Relaxed structures from a DFT study of an adlayer of atomic H on Al/Rh-terminated RhAl(110)

They can include metastable forms and reference structures, such as a clean host or a free molecule. Learned potentials proposed many of the starting structures, and made any amorphous part.

A slab (Al32H8Rh32), relaxed in rev-vdW-DF2 with the first 32 atoms held:
72
Lattice="10.3569 0 0 -3.4523 9.7646 0 0 0 22.5" pbc="T T F"
Rh 0.863 1.221 6
Al 3.452 1.221 6
Rh 6.042 1.221 6
Al 8.631 1.221 6
Al 0 3.662 6
Rh 2.589 3.662 6
Al 5.178 3.662 6
Rh 7.768 3.662 6
Rh -0.863 6.103 6
Al 1.726 6.103 6
Rh 4.315 6.103 6
Al 6.905 6.103 6
Al -1.726 8.544 6
Rh 0.863 8.544 6
Al 3.452 8.544 6
Rh 6.042 8.544 6
Al 0 0 8.114
Rh 2.589 0 8.114
Al 5.178 0 8.114
Rh 7.768 0 8.114
Rh -0.863 2.441 8.114
Al 1.726 2.441 8.114
Rh 4.315 2.441 8.114
Al 6.905 2.441 8.114
Al -1.726 4.882 8.114
Rh 0.863 4.882 8.114
Al 3.452 4.882 8.114
Rh 6.042 4.882 8.114
Rh -2.589 7.324 8.114
Al 0 7.324 8.114
Rh 2.589 7.324 8.114
Al 5.179 7.324 8.114
Rh 0.862 1.219 10.21
Al 3.448 1.222 10.24
Rh 6.04 1.22 10.203
Al 8.63 1.221 10.239
Al 0.003 3.66 10.241
Rh 2.587 3.663 10.209
Al 5.175 3.664 10.243
Rh 7.768 3.663 10.203
Rh -0.864 6.103 10.205
Al 1.728 6.101 10.243
Rh 4.314 6.105 10.209
Al 6.902 6.106 10.24
Al -1.728 8.546 10.238
Rh 0.863 8.545 10.205
Al 3.455 8.542 10.241
Rh 6.043 8.546 10.211
Rh 2.573 0.01 12.344
Rh 7.755 0.011 12.342
Rh 9.478 2.448 12.341
Rh 4.296 2.455 12.345
Rh 0.875 4.87 12.347
Rh 6.021 4.894 12.345
Al -0.002 7.325 12.346
Rh 2.604 7.315 12.346
Rh 7.752 7.333 12.345
Al 5.176 0.005 12.355
Al 1.718 2.439 12.405
Al 6.904 2.442 12.367
Al 3.448 4.885 12.412
Al 8.626 4.883 12.355
Al 5.177 7.331 12.405
Al -3.448 9.761 12.399
H 3.785 0.986 13.384
H 8.963 0.986 13.396
H 5.479 3.449 13.388
H -0.352 3.904 13.39
H 7.238 5.869 13.385
H 1.386 6.343 13.381
H -1.402 8.315 13.384
H 3.107 8.796 13.39

A slab (Al32H8Rh32), relaxed in rev-vdW-DF2 with the first 32 atoms held:
72
Lattice="10.3569 0 0 -3.4523 9.7646 0 0 0 22.5" pbc="T T F"
Rh 0.863 1.221 6
Al 3.452 1.221 6
Rh 6.042 1.221 6
Al 8.631 1.221 6
Al 0 3.662 6
Rh 2.589 3.662 6
Al 5.178 3.662 6
Rh 7.768 3.662 6
Rh -0.863 6.103 6
Al 1.726 6.103 6
Rh 4.315 6.103 6
Al 6.905 6.103 6
Al -1.726 8.544 6
Rh 0.863 8.544 6
Al 3.452 8.544 6
Rh 6.042 8.544 6
Al 0 0 8.114
Rh 2.589 0 8.114
Al 5.178 0 8.114
Rh 7.768 0 8.114
Rh -0.863 2.441 8.114
Al 1.726 2.441 8.114
Rh 4.315 2.441 8.114
Al 6.905 2.441 8.114
Al -1.726 4.882 8.114
Rh 0.863 4.882 8.114
Al 3.452 4.882 8.114
Rh 6.042 4.882 8.114
Rh -2.589 7.324 8.114
Al 0 7.324 8.114
Rh 2.589 7.324 8.114
Al 5.179 7.324 8.114
Rh 0.866 1.223 10.205
Al 3.456 1.22 10.239
Rh 6.042 1.223 10.205
Al 8.633 1.22 10.242
Al -0.001 3.663 10.237
Rh 2.586 3.662 10.208
Al 5.178 3.661 10.24
Rh 7.768 3.661 10.205
Rh -0.86 6.103 10.207
Al 1.727 6.101 10.237
Rh 4.315 6.104 10.205
Al 6.905 6.104 10.24
Al -1.73 8.544 10.239
Rh 0.86 8.541 10.205
Al 3.45 8.545 10.242
Rh 6.041 8.542 10.205
Rh 7.768 0.001 12.34
Rh -0.863 2.438 12.337
Rh 4.341 2.424 12.34
Rh 0.863 4.883 12.338
Rh 6.041 4.881 12.337
Rh 2.59 7.328 12.337
Rh 7.741 7.339 12.34
Rh -0.864 9.764 12.336
Al -0.001 0.001 12.383
Al 5.179 -0.001 12.383
Al 1.727 2.442 12.365
Al 6.9 2.448 12.388
Al -1.72 4.875 12.37
Al 3.446 4.889 12.37
Al 0 7.322 12.365
Al 5.183 7.316 12.388
H 3.094 1.463 13.383
H 8.3 1.462 13.394
H 0.357 3.415 13.389
H 4.863 3.893 13.385
H 7.219 5.87 13.385
H 1.37 6.35 13.389
H -1.369 8.3 13.383
H 3.784 8.303 13.394

A slab (Al32H14Rh32), relaxed in rev-vdW-DF2 with the first 32 atoms held:
78
Lattice="10.3569 0 0 -3.4523 9.7646 0 0 0 22.5" pbc="T T F"
Rh 0.863 1.221 6
Al 3.452 1.221 6
Rh 6.042 1.221 6
Al 8.631 1.221 6
Al 0 3.662 6
Rh 2.589 3.662 6
Al 5.178 3.662 6
Rh 7.768 3.662 6
Rh -0.863 6.103 6
Al 1.726 6.103 6
Rh 4.315 6.103 6
Al 6.905 6.103 6
Al -1.726 8.544 6
Rh 0.863 8.544 6
Al 3.452 8.544 6
Rh 6.042 8.544 6
Al 0 0 8.114
Rh 2.589 0 8.114
Al 5.178 0 8.114
Rh 7.768 0 8.114
Rh -0.863 2.441 8.114
Al 1.726 2.441 8.114
Rh 4.315 2.441 8.114
Al 6.905 2.441 8.114
Al -1.726 4.882 8.114
Rh 0.863 4.882 8.114
Al 3.452 4.882 8.114
Rh 6.042 4.882 8.114
Rh -2.589 7.324 8.114
Al 0 7.324 8.114
Rh 2.589 7.324 8.114
Al 5.179 7.324 8.114
Al 3.439 1.21 10.216
Rh 6.042 1.221 10.2
Al 8.644 1.232 10.216
Al 5.161 3.639 10.21
Al 0.004 3.673 10.219
Rh 2.557 3.686 10.204
Rh 7.765 3.657 10.242
Rh -0.863 6.103 10.243
Al 1.738 6.128 10.213
Rh 4.315 6.103 10.231
Al 6.893 6.078 10.213
Al -1.73 8.533 10.219
Rh 0.865 8.549 10.242
Rh 6.074 8.52 10.204
Al 3.47 8.567 10.21
Rh 0.863 1.221 10.251
Rh 7.806 0.09 12.251
Rh 4.277 2.35 12.251
Rh -0.813 2.521 12.334
Rh 5.98 4.801 12.315
Al 3.457 4.859 12.331
Rh 0.925 4.952 12.325
Al 5.174 7.346 12.331
Rh 7.706 7.254 12.325
Rh 2.651 7.405 12.315
Rh -0.913 9.685 12.333
Al 5.206 0.039 12.401
Al 1.763 2.443 12.374
Al 6.877 2.402 12.401
Al 8.619 4.878 12.353
Al 0.012 7.328 12.353
Al 6.868 9.763 12.375
H 1.568 0.363 13.577
H 0.157 2.078 13.578
H 3.378 2.604 13.625
H 8.8 3.27 13.585
H 6.704 4.052 13.575
H 1.879 4.471 13.569
H 5 5.218 13.56
H 0.191 5.717 13.577
H -1.916 6.489 13.576
H 3.63 6.987 13.56
H 6.752 7.736 13.569
H 1.928 8.154 13.575
H -0.168 8.936 13.584
H 5.251 9.601 13.626

A slab (Al32H14Rh32), relaxed in rev-vdW-DF2 with the first 32 atoms held:
78
Lattice="10.3569 0 0 -3.4523 9.7646 0 0 0 22.5" pbc="T T F"
Rh 0.863 1.221 6
Al 3.452 1.221 6
Rh 6.042 1.221 6
Al 8.631 1.221 6
Al 0 3.662 6
Rh 2.589 3.662 6
Al 5.178 3.662 6
Rh 7.768 3.662 6
Rh -0.863 6.103 6
Al 1.726 6.103 6
Rh 4.315 6.103 6
Al 6.905 6.103 6
Al -1.726 8.544 6
Rh 0.863 8.544 6
Al 3.452 8.544 6
Rh 6.042 8.544 6
Al 0 0 8.114
Rh 2.589 0 8.114
Al 5.178 0 8.114
Rh 7.768 0 8.114
Rh -0.863 2.441 8.114
Al 1.726 2.441 8.114
Rh 4.315 2.441 8.114
Al 6.905 2.441 8.114
Al -1.726 4.882 8.114
Rh 0.863 4.882 8.114
Al 3.452 4.882 8.114
Rh 6.042 4.882 8.114
Rh -2.589 7.324 8.114
Al 0 7.324 8.114
Rh 2.589 7.324 8.114
Al 5.179 7.324 8.114
Rh 0.848 1.224 10.242
Al 3.435 1.211 10.219
Rh 6.024 1.229 10.219
Al 8.629 1.228 10.22
Al 5.163 3.647 10.212
Al 0.001 3.681 10.223
Rh 2.578 3.668 10.233
Rh 7.761 3.666 10.24
Rh -0.868 6.112 10.242
Al 1.739 6.131 10.214
Rh 4.339 6.085 10.201
Al 6.893 6.092 10.213
Al -1.74 8.537 10.219
Rh 6.062 8.522 10.209
Rh 0.845 8.557 10.221
Al 3.463 8.561 10.212
Rh 2.614 7.422 12.246
Rh 7.776 0.086 12.255
Rh 4.261 2.389 12.323
Rh -0.837 2.518 12.339
Rh 5.974 4.837 12.313
Al 3.44 4.925 12.333
Rh 0.904 4.965 12.328
Rh 7.7 7.277 12.324
Rh -0.919 9.712 12.332
Al 5.199 0.002 12.4
Al 6.891 2.43 12.379
Al 1.715 2.451 12.351
Al 8.614 4.899 12.356
Al 0.021 7.355 12.364
Al 5.126 7.355 12.366
Al 6.849 9.763 12.373
H 1.603 0.392 13.597
H 5.107 1.739 13.572
H 0.104 2.036 13.586
H 3.33 2.829 13.591
H 8.767 3.23 13.598
H 6.748 4.137 13.574
H 1.868 4.52 13.573
H 5.034 5.334 13.563
H 0.202 5.739 13.585
H -1.902 6.534 13.577
H 3.535 7.192 13.611
H 6.765 7.781 13.574
H -0.094 9.031 13.579
H 5.198 9.529 13.624

A slab (Al32H14Rh32), relaxed in rev-vdW-DF2 with the first 32 atoms held:
78
Lattice="10.3569 0 0 -3.4523 9.7646 0 0 0 22.5" pbc="T T F"
Rh 0.863 1.221 6
Al 3.452 1.221 6
Rh 6.042 1.221 6
Al 8.631 1.221 6
Al 0 3.662 6
Rh 2.589 3.662 6
Al 5.178 3.662 6
Rh 7.768 3.662 6
Rh -0.863 6.103 6
Al 1.726 6.103 6
Rh 4.315 6.103 6
Al 6.905 6.103 6
Al -1.726 8.544 6
Rh 0.863 8.544 6
Al 3.452 8.544 6
Rh 6.042 8.544 6
Al 0 0 8.114
Rh 2.589 0 8.114
Al 5.178 0 8.114
Rh 7.768 0 8.114
Rh -0.863 2.441 8.114
Al 1.726 2.441 8.114
Rh 4.315 2.441 8.114
Al 6.905 2.441 8.114
Al -1.726 4.882 8.114
Rh 0.863 4.882 8.114
Al 3.452 4.882 8.114
Rh 6.042 4.882 8.114
Rh -2.589 7.324 8.114
Al 0 7.324 8.114
Rh 2.589 7.324 8.114
Al 5.179 7.324 8.114
Rh 0.872 1.219 10.239
Al 3.461 1.221 10.214
Rh 6.021 1.23 10.208
Al 8.632 1.204 10.214
Al 0.011 3.661 10.231
Rh 2.606 3.657 10.237
Al 5.2 3.658 10.216
Rh 7.788 3.652 10.246
Rh -0.872 6.11 10.212
Al 1.728 6.1 10.221
Rh 4.323 6.09 10.235
Al 6.912 6.099 10.218
Al -1.723 8.549 10.208
Al 3.449 8.527 10.218
Rh 6.056 8.528 10.218
Rh 0.857 8.553 10.213
Rh 4.336 9.709 12.247
Rh 2.626 0.004 12.311
Rh 4.358 2.429 12.336
Rh 9.501 2.387 12.339
Al 3.525 4.837 12.335
Rh 0.87 4.854 12.326
Rh 6.087 4.892 12.331
Rh -2.561 7.335 12.326
Al 0.012 7.325 12.304
Rh 2.604 7.288 12.329
Al 1.744 2.435 12.374
Al 6.926 2.389 12.354
Al -1.681 4.878 12.379
Al 5.183 7.325 12.396
Al 1.781 9.722 12.386
Al 6.904 9.738 12.366
H 2.21 5.752 13.288
H 7.049 0.403 13.642
H 1.824 0.662 13.575
H -0.101 1.72 13.612
H 5.21 1.857 13.609
H 8.558 2.867 13.582
H 3.48 3.068 13.573
H 6.987 4.414 13.604
H 5.201 5.513 13.57
H -1.685 6.797 13.592
H 6.953 7.98 13.58
H 0.02 9.165 13.569
H -0.077 5.093 13.654
H 2.019 8.058 13.654

A slab (Al32H16Rh32), relaxed in rev-vdW-DF2 with the first 32 atoms held:
80
Lattice="10.3569 0 0 -3.4523 9.7646 0 0 0 22.5" pbc="T T F"
Rh 0.863 1.221 6
Al 3.452 1.221 6
Rh 6.042 1.221 6
Al 8.631 1.221 6
Al 0 3.662 6
Rh 2.589 3.662 6
Al 5.178 3.662 6
Rh 7.768 3.662 6
Rh -0.863 6.103 6
Al 1.726 6.103 6
Rh 4.315 6.103 6
Al 6.905 6.103 6
Al -1.726 8.544 6
Rh 0.863 8.544 6
Al 3.452 8.544 6
Rh 6.042 8.544 6
Al 0 0 8.114
Rh 2.589 0 8.114
Al 5.178 0 8.114
Rh 7.768 0 8.114
Rh -0.863 2.441 8.114
Al 1.726 2.441 8.114
Rh 4.315 2.441 8.114
Al 6.905 2.441 8.114
Al -1.726 4.882 8.114
Rh 0.863 4.882 8.114
Al 3.452 4.882 8.114
Rh 6.042 4.882 8.114
Rh -2.589 7.324 8.114
Al 0 7.324 8.114
Rh 2.589 7.324 8.114
Al 5.179 7.324 8.114
Rh 0.863 1.221 10.235
Al 3.466 1.24 10.208
Rh 6.042 1.221 10.235
Al 8.617 1.202 10.208
Al -0.014 3.643 10.208
Rh 2.589 3.662 10.235
Al 5.192 3.681 10.208
Rh 7.768 3.662 10.235
Rh -0.863 6.103 10.235
Al 1.713 6.084 10.208
Rh 4.315 6.103 10.235
Al 6.918 6.122 10.208
Rh 0.863 8.544 10.235
Al 3.439 8.525 10.208
Rh 6.042 8.544 10.235
Al -1.713 8.563 10.208
Al 0 0 12.342
Al 5.178 0 12.342
Rh 2.649 0.084 12.315
Al 1.726 2.441 12.342
Al 6.904 2.441 12.342
Rh 9.434 2.357 12.315
Rh 4.375 2.525 12.315
Rh 0.803 4.798 12.315
Al -1.726 4.882 12.342
Al 3.452 4.882 12.342
Rh 6.101 4.967 12.315
Rh 2.53 7.239 12.315
Al 0 7.324 12.342
Al 5.178 7.324 12.342
Rh -2.53 7.408 12.315
Rh 4.256 9.68 12.315
H 6.75 0.37 13.568
H 1.901 0.836 13.568
H -0.175 1.606 13.567
H 5.332 2.07 13.568
H 8.476 2.811 13.567
H 3.627 3.276 13.568
H 1.552 4.047 13.568
H 7.058 4.511 13.568
H -0.155 5.252 13.568
H 5.353 5.718 13.568
H 3.278 6.488 13.568
H -1.572 6.953 13.568
H 1.571 7.694 13.568
H 7.079 8.159 13.568
H 5.004 8.93 13.568
H 0.154 9.394 13.568

A slab (Al32H16Rh32), relaxed in rev-vdW-DF2 with the first 32 atoms held:
80
Lattice="10.3569 0 0 -3.4523 9.7646 0 0 0 22.5" pbc="T T F"
Rh 0.863 1.221 6
Al 3.452 1.221 6
Rh 6.042 1.221 6
Al 8.631 1.221 6
Al 0 3.662 6
Rh 2.589 3.662 6
Al 5.178 3.662 6
Rh 7.768 3.662 6
Rh -0.863 6.103 6
Al 1.726 6.103 6
Rh 4.315 6.103 6
Al 6.905 6.103 6
Al -1.726 8.544 6
Rh 0.863 8.544 6
Al 3.452 8.544 6
Rh 6.042 8.544 6
Al 0 0 8.114
Rh 2.589 0 8.114
Al 5.178 0 8.114
Rh 7.768 0 8.114
Rh -0.863 2.441 8.114
Al 1.726 2.441 8.114
Rh 4.315 2.441 8.114
Al 6.905 2.441 8.114
Al -1.726 4.882 8.114
Rh 0.863 4.882 8.114
Al 3.452 4.882 8.114
Rh 6.042 4.882 8.114
Rh -2.589 7.324 8.114
Al 0 7.324 8.114
Rh 2.589 7.324 8.114
Al 5.179 7.324 8.114
Rh 0.863 1.22 10.235
Al 3.466 1.24 10.207
Rh 6.042 1.22 10.235
Al 8.617 1.201 10.207
Al -0.013 3.643 10.207
Rh 2.589 3.662 10.235
Al 5.192 3.681 10.207
Rh 7.768 3.662 10.235
Rh -0.863 6.103 10.235
Al 1.713 6.084 10.207
Rh 4.315 6.103 10.235
Al 6.918 6.122 10.207
Rh 0.863 8.544 10.235
Al 3.439 8.525 10.207
Rh 6.042 8.544 10.235
Al -1.713 8.563 10.207
Al 0 0 12.342
Al 5.178 0 12.342
Rh 2.649 0.085 12.315
Al 1.726 2.441 12.342
Al 6.905 2.441 12.342
Rh 9.434 2.357 12.316
Rh 4.375 2.526 12.316
Rh 0.803 4.798 12.316
Al -1.726 4.882 12.342
Al 3.452 4.882 12.342
Rh 6.101 4.967 12.315
Rh 2.53 7.239 12.315
Al 0 7.323 12.342
Al 5.179 7.323 12.342
Rh -2.529 7.408 12.315
Rh 4.256 9.68 12.316
H 6.75 0.369 13.568
H 1.902 0.836 13.568
H -0.175 1.605 13.568
H 5.333 2.071 13.568
H 8.476 2.811 13.568
H 3.628 3.277 13.568
H 1.551 4.046 13.568
H 7.059 4.513 13.568
H -0.154 5.252 13.568
H 5.354 5.718 13.568
H 3.277 6.487 13.568
H -1.571 6.954 13.568
H 1.572 7.693 13.568
H 7.08 8.159 13.568
H 5.003 8.928 13.568
H 0.155 9.395 13.567

A slab (Al32H16Rh32), relaxed in rev-vdW-DF2 with the first 32 atoms held:
80
Lattice="10.3569 0 0 -3.4523 9.7646 0 0 0 22.5" pbc="T T F"
Rh 0.863 1.221 6
Al 3.452 1.221 6
Rh 6.042 1.221 6
Al 8.631 1.221 6
Al 0 3.662 6
Rh 2.589 3.662 6
Al 5.178 3.662 6
Rh 7.768 3.662 6
Rh -0.863 6.103 6
Al 1.726 6.103 6
Rh 4.315 6.103 6
Al 6.905 6.103 6
Al -1.726 8.544 6
Rh 0.863 8.544 6
Al 3.452 8.544 6
Rh 6.042 8.544 6
Al 0 0 8.114
Rh 2.589 0 8.114
Al 5.178 0 8.114
Rh 7.768 0 8.114
Rh -0.863 2.441 8.114
Al 1.726 2.441 8.114
Rh 4.315 2.441 8.114
Al 6.905 2.441 8.114
Al -1.726 4.882 8.114
Rh 0.863 4.882 8.114
Al 3.452 4.882 8.114
Rh 6.042 4.882 8.114
Rh -2.589 7.324 8.114
Al 0 7.324 8.114
Rh 2.589 7.324 8.114
Al 5.179 7.324 8.114
Rh 0.864 1.22 10.235
Al 3.439 1.202 10.209
Rh 6.042 1.22 10.235
Al 8.644 1.239 10.209
Al 5.165 3.643 10.208
Al 0.014 3.68 10.208
Rh 2.59 3.662 10.236
Rh 7.768 3.662 10.235
Rh -0.863 6.103 10.235
Al 1.739 6.122 10.208
Rh 4.315 6.103 10.236
Al 6.892 6.084 10.208
Al -1.739 8.525 10.208
Rh 0.863 8.544 10.235
Rh 6.042 8.544 10.235
Al 3.466 8.563 10.208
Al 0 0 12.343
Al 5.179 0 12.342
Rh 7.826 0.082 12.316
Al 1.727 2.44 12.342
Rh 4.257 2.358 12.316
Al 6.906 2.442 12.342
Rh -0.802 2.525 12.317
Rh 5.982 4.799 12.316
Al -1.725 4.882 12.342
Al 3.452 4.882 12.343
Rh 0.922 4.965 12.316
Rh 7.71 7.239 12.315
Al 0.001 7.323 12.342
Al 5.178 7.323 12.343
Rh 2.647 7.406 12.315
Rh -0.921 9.68 12.316
H 1.575 0.373 13.567
H 7.076 0.829 13.568
H 5.005 1.608 13.568
H 0.157 2.077 13.569
H 3.304 2.813 13.571
H 8.802 3.27 13.569
H 6.729 4.047 13.568
H 1.877 4.512 13.569
H 5.029 5.256 13.569
H 0.172 5.712 13.568
H -1.898 6.492 13.569
H 3.604 6.953 13.568
H 6.754 7.693 13.569
H 1.895 8.153 13.567
H -0.176 8.93 13.569
H 5.329 9.389 13.568

A slab (Al32H16Rh32), relaxed in rev-vdW-DF2 with the first 32 atoms held:
80
Lattice="10.3569 0 0 -3.4523 9.7646 0 0 0 22.5" pbc="T T F"
Rh 0.863 1.221 6
Al 3.452 1.221 6
Rh 6.042 1.221 6
Al 8.631 1.221 6
Al 0 3.662 6
Rh 2.589 3.662 6
Al 5.178 3.662 6
Rh 7.768 3.662 6
Rh -0.863 6.103 6
Al 1.726 6.103 6
Rh 4.315 6.103 6
Al 6.905 6.103 6
Al -1.726 8.544 6
Rh 0.863 8.544 6
Al 3.452 8.544 6
Rh 6.042 8.544 6
Al 0 0 8.114
Rh 2.589 0 8.114
Al 5.178 0 8.114
Rh 7.768 0 8.114
Rh -0.863 2.441 8.114
Al 1.726 2.441 8.114
Rh 4.315 2.441 8.114
Al 6.905 2.441 8.114
Al -1.726 4.882 8.114
Rh 0.863 4.882 8.114
Al 3.452 4.882 8.114
Rh 6.042 4.882 8.114
Rh -2.589 7.324 8.114
Al 0 7.324 8.114
Rh 2.589 7.324 8.114
Al 5.179 7.324 8.114
Rh 0.863 1.221 10.236
Al 3.439 1.201 10.208
Rh 6.041 1.221 10.235
Al 8.644 1.24 10.208
Al 5.165 3.643 10.208
Al 0.014 3.681 10.208
Rh 2.59 3.662 10.236
Rh 7.767 3.662 10.235
Rh -0.863 6.103 10.236
Al 1.74 6.122 10.208
Rh 4.316 6.103 10.236
Al 6.891 6.084 10.208
Al -1.74 8.525 10.209
Rh 0.863 8.544 10.235
Rh 6.042 8.544 10.236
Al 3.466 8.563 10.208
Al 0 0 12.342
Al 5.178 0 12.343
Rh 7.827 0.085 12.315
Al 1.726 2.442 12.342
Rh 4.257 2.357 12.316
Al 6.905 2.442 12.343
Rh -0.804 2.527 12.315
Rh 5.982 4.798 12.316
Al -1.725 4.883 12.342
Al 3.453 4.882 12.343
Rh 0.924 4.968 12.315
Rh 7.707 7.238 12.316
Al -0.001 7.324 12.342
Al 5.178 7.324 12.343
Rh 2.65 7.408 12.315
Rh -0.922 9.681 12.316
H 1.574 0.371 13.568
H 7.08 0.838 13.567
H 5.002 1.605 13.569
H 0.153 2.072 13.568
H 3.301 2.815 13.568
H 8.806 3.281 13.567
H 6.729 4.05 13.57
H 1.88 4.517 13.569
H 5.027 5.254 13.569
H 0.178 5.721 13.567
H -1.91 6.481 13.571
H 3.606 6.955 13.569
H 6.75 7.694 13.568
H 1.905 8.161 13.568
H -0.175 8.929 13.568
H 5.334 9.398 13.567

A slab (Al32H18Rh32), relaxed in rev-vdW-DF2 with the first 32 atoms held:
82
Lattice="10.3569 0 0 -3.4523 9.7646 0 0 0 22.5" pbc="T T F"
Rh 0.863 1.221 6
Al 3.452 1.221 6
Rh 6.042 1.221 6
Al 8.631 1.221 6
Al 0 3.662 6
Rh 2.589 3.662 6
Al 5.178 3.662 6
Rh 7.768 3.662 6
Rh -0.863 6.103 6
Al 1.726 6.103 6
Rh 4.315 6.103 6
Al 6.905 6.103 6
Al -1.726 8.544 6
Rh 0.863 8.544 6
Al 3.452 8.544 6
Rh 6.042 8.544 6
Al 0 0 8.114
Rh 2.589 0 8.114
Al 5.178 0 8.114
Rh 7.768 0 8.114
Rh -0.863 2.441 8.114
Al 1.726 2.441 8.114
Rh 4.315 2.441 8.114
Al 6.905 2.441 8.114
Al -1.726 4.882 8.114
Rh 0.863 4.882 8.114
Al 3.452 4.882 8.114
Rh 6.042 4.882 8.114
Rh -2.589 7.324 8.114
Al 0 7.324 8.114
Rh 2.589 7.324 8.114
Al 5.179 7.324 8.114
Rh 0.86 1.219 10.233
Al 3.45 1.219 10.186
Rh 6.038 1.219 10.233
Al 8.629 1.22 10.186
Al 0.008 3.661 10.196
Rh 2.582 3.676 10.248
Al 5.186 3.66 10.196
Rh 7.76 3.676 10.248
Al 1.73 6.104 10.226
Al 6.908 6.103 10.225
Al -1.731 8.542 10.202
Al 3.448 8.543 10.202
Rh -0.86 6.105 10.266
Rh 4.319 6.104 10.266
Rh 0.871 8.529 10.253
Rh 6.049 8.529 10.252
Rh 2.584 0.025 12.291
Rh 7.765 0.028 12.29
Al 1.736 2.422 12.347
Rh 4.308 2.421 12.288
Al 6.915 2.422 12.346
Rh 9.489 2.424 12.288
Al -1.69 4.846 12.297
Al 3.487 4.845 12.297
Al -0.004 7.344 12.316
Al 5.175 7.345 12.315
Al 5.168 0.013 12.355
Al 10.346 0.013 12.355
Rh 0.853 4.831 12.442
Rh 6.028 4.828 12.441
Rh -2.568 7.366 12.446
Rh 2.613 7.369 12.446
H 1.981 5.929 13.277
H 7.158 5.925 13.275
H 3.451 3.014 13.548
H 8.635 3.022 13.547
H 1.812 0.716 13.562
H 6.995 0.723 13.56
H -0.121 1.708 13.56
H 5.052 1.698 13.559
H 4.976 5.245 13.631
H -0.197 5.252 13.632
H -1.454 7.132 13.634
H 3.728 7.138 13.635
H 0.005 9.245 13.555
H 5.192 9.255 13.554
H 1.422 3.881 13.657
H 6.596 3.876 13.655
H 1.879 8.181 13.665
H 7.052 8.174 13.665

A slab (Al32H18Rh32), relaxed in rev-vdW-DF2 with the first 32 atoms held:
82
Lattice="10.3569 0 0 -3.4523 9.7646 0 0 0 22.5" pbc="T T F"
Rh 0.863 1.221 6
Al 3.452 1.221 6
Rh 6.042 1.221 6
Al 8.631 1.221 6
Al 0 3.662 6
Rh 2.589 3.662 6
Al 5.178 3.662 6
Rh 7.768 3.662 6
Rh -0.863 6.103 6
Al 1.726 6.103 6
Rh 4.315 6.103 6
Al 6.905 6.103 6
Al -1.726 8.544 6
Rh 0.863 8.544 6
Al 3.452 8.544 6
Rh 6.042 8.544 6
Al 0 0 8.114
Rh 2.589 0 8.114
Al 5.178 0 8.114
Rh 7.768 0 8.114
Rh -0.863 2.441 8.114
Al 1.726 2.441 8.114
Rh 4.315 2.441 8.114
Al 6.905 2.441 8.114
Al -1.726 4.882 8.114
Rh 0.863 4.882 8.114
Al 3.452 4.882 8.114
Rh 6.042 4.882 8.114
Rh -2.589 7.324 8.114
Al 0 7.324 8.114
Rh 2.589 7.324 8.114
Al 5.179 7.324 8.114
Rh 0.857 1.216 10.226
Al 3.451 1.221 10.182
Rh 6.036 1.225 10.219
Al 8.631 1.211 10.196
Al 0.007 3.658 10.19
Rh 2.592 3.669 10.226
Al 5.179 3.671 10.197
Rh 7.767 3.665 10.23
Rh -0.867 6.102 10.23
Al 1.736 6.106 10.196
Al 6.894 6.11 10.237
Al -1.735 8.54 10.196
Rh 0.857 8.548 10.219
Al 3.464 8.536 10.218
Rh 4.34 6.113 10.277
Rh 6.04 8.517 10.277
Rh 2.594 0.025 12.271
Al 5.18 -0.001 12.347
Rh 7.755 0.031 12.295
Al 10.344 0.005 12.337
Rh -0.849 2.442 12.301
Al 1.725 2.442 12.334
Rh 4.291 2.425 12.273
Al 6.914 2.417 12.335
Al -1.678 4.849 12.284
Rh 0.869 4.872 12.301
Al 3.443 4.893 12.337
Al 0.026 7.323 12.336
Rh 2.557 7.33 12.296
Rh 6.029 4.799 12.389
Rh -2.516 7.36 12.389
Al 5.111 7.371 12.875
H 7.139 5.936 13.19
H 1.787 0.664 13.541
H 5.064 1.744 13.54
H 3.416 2.969 13.541
H 0.035 9.28 13.539
H 6.883 0.584 13.566
H -0.042 1.813 13.573
H 8.704 3.107 13.555
H 6.616 3.89 13.621
H 1.734 4.326 13.572
H 5.009 5.191 13.598
H -0.021 5.413 13.556
H 3.284 6.658 13.581
H -1.465 7.107 13.622
H 1.757 7.982 13.567
H 7.133 8.192 13.599
H 5.179 9.336 13.58
H 5.233 7.287 14.479
